Relaxed point defects in Cd2ZnO3 (Imm2)

Each is one defect in a periodic cell, named by the atoms that it adds and removes. Nearby atoms may have rearranged, and its site needn't be the most stable one. Unless it was free, the lattice is the bulk crystal's, which may come from another functional.

One O vacancy (Cd18O26Zn9, charge +2), relaxed in r2SCAN:
53
Lattice="-10.2615 0 0 -5.1307 -5.2068 -7.3862 -5.1307 -5.2068 7.3862" pbc="T T T"
Zn -15.384 -5.208 -7.351
Zn -11.958 -5.21 -7.356
Zn -8.544 -5.209 -7.357
O -13.659 -5.209 -6.351
O -10.248 -5.212 -6.352
O -6.839 -5.208 -6.35
Cd -13.653 -6.877 -4.937
Cd -10.267 -6.903 -4.932
Cd -6.882 -6.873 -4.933
Cd -13.651 -3.54 -4.945
Cd -10.266 -3.521 -4.938
Cd -6.879 -3.541 -4.941
O -15.391 -6.8 -3.609
O -11.968 -6.818 -3.557
O -8.559 -6.817 -3.555
O -11.966 -3.6 -3.562
O -8.557 -3.598 -3.561
O -5.127 -3.609 -3.614
Zn -15.382 -5.208 -2.454
Zn -11.955 -5.211 -2.451
Zn -8.555 -5.209 -2.451
Cd -8.607 -8.688 -2.444
Cd -11.932 -1.739 -2.443
Cd -8.61 -1.739 -2.439
Cd -15.395 -8.467 -2.31
Cd -5.138 -1.958 -2.299
O -13.675 -5.208 -1.41
O -10.251 -5.21 -1.407
O -6.824 -5.206 -1.413
O -17.118 -8.829 -1.123
O -13.666 -8.828 -1.126
O -6.861 -1.585 -1.119
O -3.408 -1.587 -1.122
O -10.263 -8.788 -1.042
O -10.267 -1.622 -1.041
Cd -13.667 -6.926 -0.021
Cd -10.265 -6.884 0.003
Cd -6.856 -6.922 -0.022
Cd -13.665 -3.494 -0.022
Cd -10.263 -3.535 -0.005
Cd -6.86 -3.497 -0.02
O -15.388 -6.81 1.341
O -5.127 -3.604 1.34
O -11.958 -6.809 1.403
O -8.558 -6.808 1.397
O -11.952 -3.595 1.4
O -8.564 -3.599 1.4
Zn -12.396 -5.2 2.265
Zn -8.111 -5.204 2.27
Zn -15.381 -5.21 2.464
O -13.742 -5.212 3.586
O -6.753 -5.212 3.584
Cd -6.796 -3.482 4.94

One Cd vacancy (Cd17O27Zn9, charge -2), relaxed in r2SCAN:
53
Lattice="-10.2615 0 0 -5.1307 -5.2068 -7.3862 -5.1307 -5.2068 7.3862" pbc="T T T"
Zn -11.971 -5.211 -7.375
Zn -8.544 -5.212 -7.377
O -13.667 -5.268 -6.339
O -6.839 -5.27 -6.343
O -10.254 -5.209 -6.334
Cd -13.715 -6.931 -4.927
Cd -10.272 -6.896 -4.912
Cd -6.834 -6.929 -4.926
O -12.021 -3.578 -3.656
O -8.498 -3.582 -3.661
O -12.003 -6.812 -3.586
O -8.535 -6.815 -3.584
O -5.135 -3.611 -3.586
O -15.399 -6.807 -3.542
Zn -11.951 -5.178 -2.484
Zn -8.562 -5.178 -2.487
Cd -15.402 -8.685 -2.412
Cd -11.927 -8.643 -2.368
Cd -8.613 -8.647 -2.372
Zn -5.13 -5.191 -2.44
O -10.255 -5.165 -1.585
O -13.671 -5.178 -1.439
O -6.842 -5.182 -1.432
O -10.266 -8.989 -1.1
O -17.101 -8.777 -1.058
O -13.695 -8.779 -1.059
O -6.843 -1.606 -1.126
O -3.42 -1.607 -1.128
O -10.26 -1.803 -1.04
Cd -13.58 -6.853 0.017
Cd -6.972 -6.856 0.021
Cd -10.267 -3.812 0.028
Cd -13.662 -3.503 -0.01
Cd -6.865 -3.503 -0.01
Zn -10.257 -0.124 -0.014
O -15.4 -6.75 1.306
O -5.129 -3.574 1.345
O -12.009 -6.757 1.438
O -11.979 -3.608 1.386
O -8.543 -3.611 1.385
O -8.529 -6.763 1.451
Cd -11.906 -8.675 2.317
Cd -8.625 -8.682 2.33
Cd -15.396 -8.652 2.416
Zn -11.975 -5.216 2.533
Zn -8.533 -5.215 2.537
Zn -5.125 -5.188 2.5
O -13.697 -5.161 3.578
O -10.251 -5.153 3.576
O -6.807 -5.157 3.579
Cd -17.062 -6.927 4.908
Cd -13.731 -6.931 4.905
Cd -10.267 -6.923 4.879

One Cd vacancy (Cd17O27Zn9, charge -1, atomic moments summing to 0.9 μB), relaxed in r2SCAN:
53
Lattice="-10.2615 0 0 -5.1307 -5.2068 -7.3862 -5.1307 -5.2068 7.3862" pbc="T T T"
Zn -11.971 -5.211 -7.376
O -13.673 -5.265 -6.338
O -6.838 -5.274 -6.341
O -10.257 -5.21 -6.335
Cd -10.27 -6.898 -4.913
Cd -6.838 -6.934 -4.92
O -8.502 -3.584 -3.653
O -12.003 -6.81 -3.581
O -8.541 -6.813 -3.576
O -12.003 -3.582 -3.643
O -5.131 -3.611 -3.587
O -15.398 -6.811 -3.542
Zn -11.967 -5.182 -2.486
Zn -8.554 -5.175 -2.495
Cd -15.406 -8.688 -2.41
Cd -8.606 -8.653 -2.377
Cd -11.935 -8.648 -2.372
Zn -5.131 -5.195 -2.444
O -10.261 -5.145 -1.593
O -13.67 -5.176 -1.436
O -6.848 -5.181 -1.433
O -10.269 -9.006 -1.117
O -17.105 -8.775 -1.052
O -13.697 -8.779 -1.059
O -6.847 -1.602 -1.127
O -3.421 -1.606 -1.13
O -10.258 -1.789 -1.049
Cd -13.581 -6.857 0.012
Cd -6.942 -6.853 0.006
Cd -10.275 -3.762 0.024
Cd -13.671 -3.496 -0.006
Cd -6.858 -3.492 -0.013
Zn -10.261 -0.123 -0.004
Zn -3.414 -0.007 0.01
O -15.403 -6.749 1.311
O -5.135 -3.578 1.349
O -12.013 -6.762 1.441
O -11.982 -3.611 1.383
O -8.547 -3.619 1.375
O -8.504 -6.778 1.469
Cd -11.908 -8.685 2.323
Cd -15.378 -8.659 2.405
Cd -8.609 -8.712 2.356
Zn -11.974 -5.213 2.53
Zn -8.54 -5.202 2.539
Zn -5.123 -5.182 2.503
Cd -8.584 -1.733 2.459
O -13.699 -5.165 3.568
O -10.253 -5.157 3.568
O -6.824 -5.166 3.565
Cd -17.064 -6.915 4.92
Cd -13.722 -6.922 4.902
Cd -10.27 -6.922 4.885

One interstitial O atom (Cd18O28Zn9, charge -2), loosely relaxed in r2SCAN:
55
Lattice="-10.2615 0 0 -5.1307 -5.2068 -7.3862 -5.1307 -5.2068 7.3862" pbc="T T T"
O -13.854 -5.029 -6.367
O -10.063 -5.038 -6.365
O -6.826 -5.197 -6.325
Cd -13.678 -6.89 -4.914
Cd -10.262 -6.886 -4.911
Cd -6.841 -6.887 -4.919
Cd -13.661 -3.547 -4.884
Cd -10.281 -3.546 -4.893
Cd -6.839 -3.508 -4.921
O -8.538 -3.647 -3.553
O -15.39 -6.83 -3.537
O -8.537 -6.827 -3.529
O -11.963 -3.605 -3.498
O -5.136 -3.649 -3.548
O -11.969 -6.798 -3.366
Zn -15.398 -5.231 -2.396
Zn -11.96 -5.206 -2.356
Zn -8.523 -5.224 -2.393
O -13.694 -5.181 -1.367
O -10.221 -5.182 -1.365
O -6.851 -1.531 -1.378
O -6.825 -5.177 -1.332
O -13.641 -8.784 -1.184
O -10.293 -8.777 -1.182
O -10.301 -1.569 -1.127
O -3.393 -1.573 -1.121
O -17.096 -8.841 -1.046
Zn -13.617 -10.362 -0.02
Zn -10.302 -10.36 -0.022
Cd -13.691 -6.933 -0.032
Cd -10.253 -6.93 -0.024
Cd -6.845 -6.931 0.019
Cd -10.28 -3.452 -0.012
Cd -3.417 -3.455 -0.008
Cd -6.85 -3.395 0.047
Zn -6.835 -0.115 0.085
O -11.971 -6.819 1.348
O -6.839 -1.637 1.255
O -15.375 -6.869 1.363
O -8.561 -6.871 1.369
O -8.678 -3.705 1.358
O -5.014 -3.702 1.362
O -11.973 -3.575 1.38
Zn -15.359 -5.251 2.447
Zn -8.571 -5.25 2.448
Zn -11.964 -5.205 2.47
O -6.829 -5.268 3.449
O -13.665 -5.209 3.499
O -10.259 -5.215 3.503
Cd -6.839 -3.55 4.801
Cd -13.748 -6.929 4.867
Cd -10.217 -6.932 4.876
Cd -6.855 -6.892 4.892
Cd -13.647 -3.552 4.939
Cd -10.294 -3.552 4.935

One interstitial Cd atom (Cd19O27Zn9, charge +2), loosely relaxed in r2SCAN:
55
Lattice="-10.2615 0 0 -5.1307 -5.2068 -7.3862 -5.1307 -5.2068 7.3862" pbc="T T T"
O -6.882 -5.204 -6.36
O -10.352 -5.251 -6.315
O -13.753 -5.122 -6.344
Cd -13.645 -6.766 -4.904
Cd -6.799 -6.834 -4.897
Cd -10.202 -6.75 -4.552
O -15.346 -6.73 -3.563
O -12.03 -3.571 -3.551
O -8.601 -3.648 -3.616
O -5.179 -3.63 -3.625
O -12.014 -6.778 -3.451
O -8.419 -6.8 -3.436
Cd -8.669 -1.817 -2.454
Zn -8.508 -5.158 -2.379
Zn -5.111 -5.167 -2.423
Zn -11.968 -5.144 -2.378
Cd -1.821 -1.716 -2.391
O -13.685 -5.204 -1.378
O -6.79 -5.236 -1.373
O -10.233 -5.128 -1.384
O -17.11 -8.786 -1.268
O -6.892 -1.349 -1.309
O -13.736 -8.814 -1.104
O -10.271 -8.763 -1.114
O -10.344 -1.59 -1.077
O -3.595 -1.678 -1.023
Zn -17.312 -10.224 -0.055
Cd -17.163 -7.09 -0.055
Zn -13.683 -10.372 0.02
Zn -10.324 -10.37 -0.007
Cd -13.736 -6.936 -0.001
Cd -10.304 -6.869 -0.03
Cd -13.447 -3.673 0.081
Cd -10.189 -3.46 0.054
Cd -5.533 -2.062 0.086
Cd -6.929 -4.321 0.495
O -15.479 -6.775 1.333
O -12.005 -6.789 1.341
O -8.556 -6.71 1.329
O -11.866 -3.554 1.469
O -5.029 -3.556 1.527
O -8.557 -3.519 1.522
Cd -12.037 -8.704 2.403
Cd -8.587 -8.63 2.438
Cd -15.468 -8.68 2.456
Zn -12.004 -5.217 2.491
Zn -15.38 -5.299 2.606
Zn -8.603 -5.208 2.588
O -13.683 -5.305 3.525
O -6.86 -5.231 3.548
O -10.298 -5.143 3.491
Cd -10.314 -6.913 4.66
Cd -13.75 -3.582 4.846
Cd -10.243 -3.431 4.834
Cd -6.881 -3.518 4.944

One interstitial Zn atom (Cd18O27Zn10, charge +2), relaxed in r2SCAN:
55
Lattice="-10.2615 0 0 -5.1307 -5.2068 -7.3862 -5.1307 -5.2068 7.3862" pbc="T T T"
O -13.636 -5.287 -6.302
O -10.172 -5.219 -6.311
O -6.827 -5.211 -6.31
Cd -10.225 -6.885 -4.887
Cd -6.854 -6.875 -4.885
Cd -10.234 -3.503 -4.942
Cd -6.788 -3.49 -4.947
Cd -13.672 -6.859 -4.574
O -8.504 -3.671 -3.601
O -11.927 -3.572 -3.555
O -5.093 -3.572 -3.55
O -15.46 -6.803 -3.462
O -11.872 -6.801 -3.472
O -8.535 -6.828 -3.524
Zn -11.931 -5.166 -2.414
Zn -8.509 -5.234 -2.433
Zn -5.096 -5.166 -2.41
O -6.809 -5.261 -1.413
O -13.64 -5.163 -1.399
O -10.207 -5.249 -1.421
O -17.085 -8.819 -1.102
O -13.65 -8.779 -1.078
O -10.218 -8.804 -1.105
O -3.38 -1.576 -1.126
O -10.125 -1.655 -1.018
O -6.899 -1.664 -1.009
Zn -13.633 -10.398 0.012
Zn -16.918 -10.328 0.038
Zn -10.356 -10.321 0.025
Cd -17.071 -6.956 0.011
Cd -13.652 -6.872 0
Cd -10.231 -6.937 0.007
Cd -10.44 -3.732 0.035
Cd -13.658 -3.46 -0.007
Cd -6.622 -3.757 0.056
Zn -8.514 -1.8 0.106
O -8.526 -3.408 1.291
O -15.361 -6.801 1.372
O -11.934 -6.788 1.369
O -8.517 -6.754 1.37
O -12.005 -3.566 1.438
O -5.036 -3.579 1.44
Cd -18.778 -8.664 2.469
Zn -15.347 -5.22 2.508
Zn -11.932 -5.205 2.504
Zn -8.513 -5.155 2.49
O -13.635 -5.2 3.522
O -10.206 -5.19 3.515
O -6.808 -5.185 3.51
Cd -13.65 -6.968 4.709
Cd -17.049 -6.889 4.925
Cd -10.254 -6.891 4.937
Cd -13.656 -3.511 4.912
Cd -10.232 -3.527 4.949
Cd -6.818 -3.524 4.945

O in place of one Cd atom (Cd17O28Zn9, charge -2), loosely relaxed in r2SCAN:
54
Lattice="-10.2615 0 0 -5.1307 -5.2068 -7.3862 -5.1307 -5.2068 7.3862" pbc="T T T"
O -13.675 -5.21 -6.264
O -6.835 -5.202 -6.271
O -10.257 -5.076 -6.323
Cd -10.278 -6.799 -4.938
O -12.028 -6.689 -3.659
O -8.511 -6.683 -3.671
O -11.998 -3.45 -3.568
O -8.529 -3.449 -3.576
O -15.401 -6.798 -3.488
O -5.142 -3.575 -3.516
Cd -12.012 -8.539 -2.475
Cd -8.493 -8.542 -2.503
Zn -11.95 -5.106 -2.487
Zn -8.568 -5.106 -2.497
Zn -5.131 -5.174 -2.397
Cd -15.393 -8.669 -2.339
O -10.255 -5.26 -1.598
O -13.66 -5.132 -1.417
O -6.858 -5.138 -1.412
O -10.246 -8.226 -1.198
O -6.86 -1.528 -1.072
O -3.409 -1.527 -1.073
O -17.131 -8.714 -1.036
O -13.652 -8.714 -1.036
O -10.266 -1.973 -0.896
Cd -13.648 -3.449 0.006
Cd -6.882 -3.449 0.003
Zn -17.124 -10.335 0.055
Zn -13.658 -10.336 0.056
Cd -13.545 -6.792 0.055
Cd -7.01 -6.797 0.053
Cd -10.267 -4.012 0.079
Zn -10.256 -0.327 0.196
O -15.401 -6.67 1.3
O -11.973 -3.619 1.408
O -8.549 -3.62 1.405
O -5.131 -3.498 1.351
O -8.558 -6.757 1.483
O -11.961 -6.746 1.455
Cd -11.932 -8.623 2.418
Cd -8.61 -8.64 2.433
Cd -15.402 -8.542 2.462
Zn -5.126 -5.115 2.507
Cd -11.916 -1.733 2.453
Cd -8.628 -1.74 2.461
Zn -11.955 -5.22 2.566
Zn -8.543 -5.215 2.571
O -13.679 -5.118 3.559
O -10.248 -5.124 3.629
O -6.819 -5.107 3.572
Cd -10.269 -6.889 4.951
Cd -13.801 -6.787 5.013
Cd -6.738 -6.789 5.015
O -5.102 -4.564 5.938

O in place of one Cd atom (Cd17O28Zn9, charge -4), loosely relaxed in r2SCAN:
54
Lattice="-10.2615 0 0 -5.1307 -5.2068 -7.3862 -5.1307 -5.2068 7.3862" pbc="T T T"
O -6.737 -5.114 -6.31
O -10.212 -5.047 -6.316
O -13.583 -5.1 -6.227
Cd -10.311 -6.861 -5.01
Cd -13.607 -6.899 -4.92
Cd -6.983 -3.447 -4.87
O -8.455 -6.801 -3.941
O -15.346 -6.769 -3.583
O -11.951 -6.67 -3.544
O -8.659 -3.588 -3.509
O -5.247 -3.537 -3.48
O -12.175 -3.248 -3.525
Zn -12.168 -4.97 -2.525
Cd -15.172 -8.626 -2.404
Zn -8.834 -5.559 -2.42
Zn -5.284 -5.193 -2.425
Cd -5.154 -1.66 -2.352
Cd -8.804 -1.744 -2.249
Cd -11.367 -8.205 -1.956
O -10.481 -4.835 -1.709
O -6.979 -5.248 -1.455
O -9.335 -7.297 -1.381
O -13.824 -5.124 -1.407
O -16.962 -8.858 -1.204
O -13.426 -8.643 -1.086
O -6.904 -1.617 -1.01
O -3.403 -1.475 -1.021
O -10.295 -2.046 -0.581
Cd -7.418 -7.031 -0.121
Zn -17.054 -10.351 0.019
Cd -6.908 -3.62 -0.032
Cd -13.606 -3.432 0.004
Zn -13.594 -10.239 0.064
Cd -13.789 -6.783 0.101
Zn -10.128 -0.204 0.132
Cd -10.2 -4.138 0.21
O -15.664 -6.753 1.249
O -12.025 -6.873 1.317
O -5.138 -3.579 1.294
O -12 -3.747 1.438
O -8.725 -6.616 1.526
O -8.499 -3.598 1.474
Cd -11.805 -1.756 2.281
Cd -8.744 -8.51 2.45
Zn -11.932 -5.391 2.519
Zn -5.22 -5.202 2.491
Cd -15.526 -8.55 2.557
Zn -8.457 -5.161 2.702
O -13.691 -5.408 3.44
O -10.275 -5.16 3.641
O -6.801 -4.963 3.636
Cd -13.611 -3.61 4.74
Cd -6.623 -6.582 5.165
O -5.048 -4.836 5.707

O in place of one Cd atom (Cd17O28Zn9, charge -1, atomic moments summing to 0.9 μB), loosely relaxed in r2SCAN:
54
Lattice="-10.2615 0 0 -5.1307 -5.2068 -7.3862 -5.1307 -5.2068 7.3862" pbc="T T T"
Zn -11.973 -5.206 -7.373
O -10.248 -5.191 -6.367
O -13.684 -5.212 -6.345
O -6.819 -5.227 -6.338
Cd -13.723 -6.859 -4.893
Cd -10.261 -6.867 -4.944
Cd -6.849 -6.874 -4.881
O -11.969 -3.616 -3.666
O -8.501 -3.601 -3.664
O -11.969 -6.784 -3.59
O -15.403 -6.779 -3.507
O -8.568 -6.777 -3.55
O -5.099 -3.585 -3.546
Cd -11.94 -1.768 -2.505
Cd -8.537 -8.626 -2.445
Zn -11.901 -5.18 -2.444
Zn -5.098 -5.162 -2.398
Zn -8.55 -5.147 -2.434
Cd -15.444 -8.632 -2.334
O -10.225 -5.139 -1.508
O -13.626 -5.177 -1.423
O -6.819 -5.15 -1.414
O -10.389 -9.032 -1.156
O -10.244 -1.747 -1.088
O -6.84 -1.588 -1.124
O -3.391 -1.599 -1.126
O -13.68 -8.762 -1.048
O -17.178 -8.743 -1.016
O -10.597 -7.804 -0.525
Cd -13.482 -6.839 0.033
Cd -13.653 -3.496 -0.005
Cd -6.851 -3.473 0.013
Zn -3.4 -0.003 0.003
Cd -6.955 -6.799 0.053
Cd -10.254 -3.747 0.067
Zn -10.251 -0.249 0.107
O -15.347 -6.747 1.275
O -5.11 -3.561 1.357
O -11.975 -3.544 1.416
O -8.525 -3.541 1.42
O -8.502 -6.737 1.484
O -12.019 -6.724 1.559
Cd -11.876 -8.662 2.379
Cd -15.371 -8.638 2.381
Cd -8.598 -8.642 2.372
Zn -15.362 -5.201 2.467
Zn -8.562 -5.174 2.526
Zn -11.956 -5.137 2.575
O -6.778 -5.205 3.552
O -13.712 -5.134 3.616
O -10.237 -5.082 3.623
Cd -7.03 -3.467 4.807
Cd -13.691 -6.961 4.878
Cd -10.252 -6.883 4.892

O in place of one Cd atom (Cd17O28Zn9, charge -3, atomic moments summing to 0.9 μB), loosely relaxed in r2SCAN:
54
Lattice="-10.2615 0 0 -5.1307 -5.2068 -7.3862 -5.1307 -5.2068 7.3862" pbc="T T T"
O -6.745 -5.172 -6.322
O -10.23 -5.058 -6.338
O -13.604 -5.207 -6.219
Cd -10.307 -6.832 -4.997
Cd -3.519 -3.458 -4.865
O -8.461 -6.808 -3.866
O -11.96 -6.704 -3.554
O -8.614 -3.586 -3.553
O -15.362 -6.795 -3.539
O -5.22 -3.582 -3.47
O -12.052 -3.333 -3.481
Zn -8.666 -5.392 -2.518
Zn -12.098 -5.037 -2.506
Zn -5.235 -5.213 -2.386
Cd -8.741 -1.674 -2.353
Cd -15.282 -8.638 -2.328
Cd -11.533 -8.305 -2.043
O -10.379 -5.093 -1.662
O -6.951 -5.237 -1.431
O -13.759 -5.134 -1.403
O -9.527 -7.186 -1.291
O -17.097 -8.783 -1.133
O -6.883 -1.577 -1.075
O -3.392 -1.488 -1.075
O -13.513 -8.66 -1.05
O -10.258 -2.059 -0.759
Cd -6.9 -3.542 -0.056
Zn -17.09 -10.352 0.016
Cd -7.431 -6.934 -0.036
Cd -3.37 -3.417 -0.018
Zn -13.606 -10.289 0.052
Cd -13.785 -6.774 0.117
Zn -10.141 -0.269 0.12
Cd -10.223 -4.076 0.154
O -15.661 -6.707 1.265
O -5.148 -3.53 1.285
O -12.051 -6.84 1.364
O -11.995 -3.705 1.394
O -8.508 -3.651 1.43
O -8.684 -6.739 1.664
Cd -11.815 -1.762 2.331
Cd -12.024 -8.663 2.467
Cd -15.481 -8.533 2.494
Zn -11.949 -5.326 2.516
Zn -5.23 -5.141 2.478
Cd -8.509 -1.784 2.5
Zn -8.492 -5.174 2.709
O -13.709 -5.305 3.433
O -10.297 -5.111 3.643
O -6.815 -4.933 3.644
Cd -13.668 -3.518 4.779
Cd -10.264 -6.872 4.967
Cd -6.629 -6.589 5.099
O -5.012 -4.725 5.762

O in place of one Cd atom (Cd17O28Zn9, charge +1, atomic moments summing to 0.9 μB), loosely relaxed in r2SCAN:
54
Lattice="-10.2615 0 0 -5.1307 -5.2068 -7.3862 -5.1307 -5.2068 7.3862" pbc="T T T"
Zn -15.363 -5.294 -7.171
O -10.224 -5.189 -6.356
O -13.616 -5.321 -6.318
O -6.824 -5.19 -6.309
Cd -10.244 -6.892 -4.964
Cd -10.235 -3.491 -4.953
Cd -6.856 -6.872 -4.86
Cd -13.704 -3.649 -4.93
O -11.935 -6.857 -3.553
O -11.988 -3.602 -3.637
O -5.121 -3.613 -3.579
O -8.526 -3.547 -3.595
O -15.36 -6.853 -3.542
O -8.584 -6.772 -3.536
Zn -15.378 -5.219 -2.453
Cd -11.987 -1.755 -2.476
Cd -8.566 -8.619 -2.421
Zn -11.95 -5.215 -2.448
Zn -8.586 -5.143 -2.438
O -6.839 -5.209 -1.453
O -10.275 -5.009 -1.534
O -13.667 -5.198 -1.439
O -17.102 -8.835 -1.113
O -13.596 -8.807 -1.109
O -6.85 -1.614 -1.129
O -3.416 -1.607 -1.103
O -10.284 -1.463 -1.118
O -9.975 -8.396 -0.535
Cd -6.821 -6.906 -0.099
Cd -6.858 -3.516 -0.052
Cd -13.622 -6.882 -0.028
Cd -13.699 -3.52 -0.008
Cd -10.337 -3.501 -0.039
Zn -6.795 -0.035 0.004
Zn -3.389 -0.011 0.016
O -9.957 -7.156 0.126
O -8.8 -7.039 1.08
O -15.431 -6.796 1.308
O -8.582 -3.669 1.296
O -5.165 -3.589 1.344
O -11.996 -3.524 1.39
O -12.115 -6.738 1.503
Cd -11.947 -8.664 2.431
Zn -8.659 -5.21 2.443
Zn -5.159 -5.204 2.447
Zn -12.024 -5.122 2.508
Cd -8.532 -1.82 2.473
O -6.923 -5.267 3.443
O -10.279 -5.234 3.512
O -13.767 -5.096 3.575
Cd -6.897 -3.546 4.825
Cd -13.704 -6.884 4.902
Cd -10.263 -6.942 4.922
Cd -10.238 -3.55 4.945

O in place of one Zn atom (Cd18O28Zn8, charge +2), loosely relaxed in r2SCAN:
54
Lattice="-10.2615 0 0 -5.1307 -5.2068 -7.3862 -5.1307 -5.2068 7.3862" pbc="T T T"
O -10.247 -5.188 -6.336
O -7.138 -5.15 -6.16
O -13.345 -5.166 -6.132
Cd -13.691 -6.899 -4.935
Cd -10.273 -6.888 -4.947
Cd -6.846 -6.887 -4.944
Cd -10.274 -3.533 -4.904
Cd -13.657 -3.502 -4.838
Cd -6.864 -3.489 -4.846
O -15.401 -6.806 -3.575
O -11.949 -6.834 -3.533
O -8.577 -6.834 -3.54
O -8.606 -3.583 -3.456
O -5.132 -3.573 -3.517
O -11.912 -3.572 -3.436
Zn -15.385 -5.212 -2.443
Zn -11.97 -5.242 -2.413
Zn -8.539 -5.242 -2.414
O -10.251 -5.328 -1.367
O -13.682 -5.22 -1.406
O -6.828 -5.223 -1.407
O -10.253 -9.138 -1.183
O -13.673 -8.812 -1.152
O -10.271 -1.064 -1.161
O -17.093 -8.816 -1.146
O -6.852 -1.598 -1.086
O -3.446 -1.596 -1.084
Zn -17.053 -10.394 0.008
Zn -13.718 -10.389 0.003
Cd -10.262 -7.078 0.004
Cd -13.7 -6.935 -0.021
Cd -6.833 -6.935 -0.016
Cd -13.717 -3.516 -0.022
Cd -6.821 -3.518 -0.02
Cd -10.266 -3.721 0.074
O -11.962 -6.857 1.321
O -8.564 -6.866 1.33
O -11.984 -3.584 1.34
O -8.547 -3.593 1.341
O -15.392 -6.86 1.354
O -5.134 -3.596 1.373
Zn -15.384 -5.24 2.428
Zn -11.953 -5.239 2.419
Zn -8.558 -5.245 2.42
O -13.662 -5.245 3.445
O -6.844 -5.248 3.443
O -10.256 -5.215 3.467
Cd -6.939 -3.552 4.794
Cd -13.568 -3.55 4.798
Cd -13.603 -6.873 4.892
Cd -10.282 -6.869 4.922
Cd -6.951 -6.861 4.901
Cd -10.257 -3.507 4.865
O -5.122 -5.134 7.029

O in place of one Zn atom (Cd18O28Zn8, charge -2), loosely relaxed in r2SCAN:
54
Lattice="-10.2615 0 0 -5.1307 -5.2068 -7.3862 -5.1307 -5.2068 7.3862" pbc="T T T"
O -10.271 -5.472 -6.287
O -13.438 -5.565 -6.212
O -7.124 -5.575 -6.173
Cd -10.269 -3.635 -5.065
Cd -10.265 -7.007 -4.676
Cd -13.568 -6.98 -4.63
Cd -6.941 -7.014 -4.616
O -12.101 -3.739 -3.84
O -8.431 -3.737 -3.835
O -5.123 -3.695 -3.811
O -15.379 -6.894 -3.386
O -11.898 -6.978 -3.19
O -8.623 -6.973 -3.196
Zn -11.959 -5.145 -2.463
Zn -8.548 -5.145 -2.461
Zn -5.117 -5.149 -2.493
Cd -15.377 -8.783 -2.272
Cd -11.744 -8.964 -1.954
Cd -19.035 -8.94 -1.962
O -10.277 -1.756 -1.759
O -13.68 -5.132 -1.393
O -6.81 -5.13 -1.399
O -10.25 -4.771 -1.428
O -6.832 -1.658 -1.304
O -3.453 -1.655 -1.308
O -17.077 -8.845 -0.899
O -13.691 -8.844 -0.884
O -10.253 -8.37 -0.43
Cd -13.669 -6.834 0.022
Cd -6.842 -6.838 0.014
Cd -6.863 -3.42 0.009
Cd -3.407 -3.416 0.01
Cd -10.264 -2.967 0.036
Zn -6.808 -0.195 0.017
Zn -3.471 -0.202 0.028
Cd -10.263 -6.327 0.087
O -11.929 -3.528 1.34
O -8.593 -3.511 1.343
O -15.385 -6.786 1.438
O -5.131 -3.569 1.362
O -12.002 -6.699 1.461
O -8.502 -6.691 1.451
Cd -8.711 -8.837 1.928
Cd -11.838 -8.844 1.955
Zn -11.962 -5.072 2.536
Zn -8.538 -5.061 2.525
Zn -5.125 -5.142 2.557
O -6.852 -5.037 3.549
O -10.245 -5.126 3.559
O -13.652 -5.023 3.553
Cd -13.5 -7.001 4.502
Cd -7.058 -7.007 4.497
Cd -10.282 -7.04 4.676
O -15.406 -5.498 6.014

O in place of one Zn atom (Cd18O28Zn8, charge +1, atomic moments summing to 0.9 μB), loosely relaxed in r2SCAN:
54
Lattice="-10.2615 0 0 -5.1307 -5.2068 -7.3862 -5.1307 -5.2068 7.3862" pbc="T T T"
O -10.24 -5.186 -6.323
O -7.129 -5.155 -6.151
O -13.346 -5.164 -6.127
Cd -13.692 -6.897 -4.936
Cd -10.274 -6.885 -4.944
Cd -6.842 -6.897 -4.938
Cd -10.273 -3.537 -4.893
Cd -13.659 -3.499 -4.838
Cd -6.866 -3.486 -4.838
O -15.395 -6.811 -3.571
O -11.947 -6.84 -3.527
O -8.575 -6.833 -3.538
O -5.129 -3.57 -3.514
O -11.912 -3.57 -3.43
O -8.604 -3.576 -3.444
Zn -15.383 -5.214 -2.442
Zn -11.972 -5.242 -2.413
Zn -8.535 -5.241 -2.413
O -10.248 -5.327 -1.361
O -13.677 -5.224 -1.399
O -6.822 -5.224 -1.401
O -10.265 -9.127 -1.204
O -13.683 -8.814 -1.154
O -10.274 -1.072 -1.163
O -17.103 -8.817 -1.148
O -6.842 -1.595 -1.084
O -3.438 -1.597 -1.086
Zn -17.046 -10.392 0.018
Zn -13.717 -10.391 0.009
Cd -10.264 -7.088 -0.007
Cd -17.095 -6.94 -0.019
Cd -13.705 -6.941 -0.021
Cd -13.719 -3.516 -0.026
Cd -6.82 -3.515 -0.024
Cd -10.266 -3.703 0.056
O -11.958 -6.859 1.317
O -8.568 -6.864 1.323
O -11.979 -3.586 1.331
O -8.55 -3.59 1.334
O -15.394 -6.866 1.357
O -5.133 -3.594 1.373
Zn -15.385 -5.24 2.423
Zn -11.954 -5.241 2.413
Zn -8.561 -5.243 2.414
O -13.66 -5.246 3.441
O -6.846 -5.247 3.435
O -10.254 -5.215 3.461
Cd -13.578 -3.551 4.796
Cd -6.953 -3.557 4.794
Cd -13.605 -6.865 4.902
Cd -10.277 -6.867 4.923
Cd -6.947 -6.858 4.899
Cd -10.269 -3.513 4.866
O -5.117 -5.127 7.023
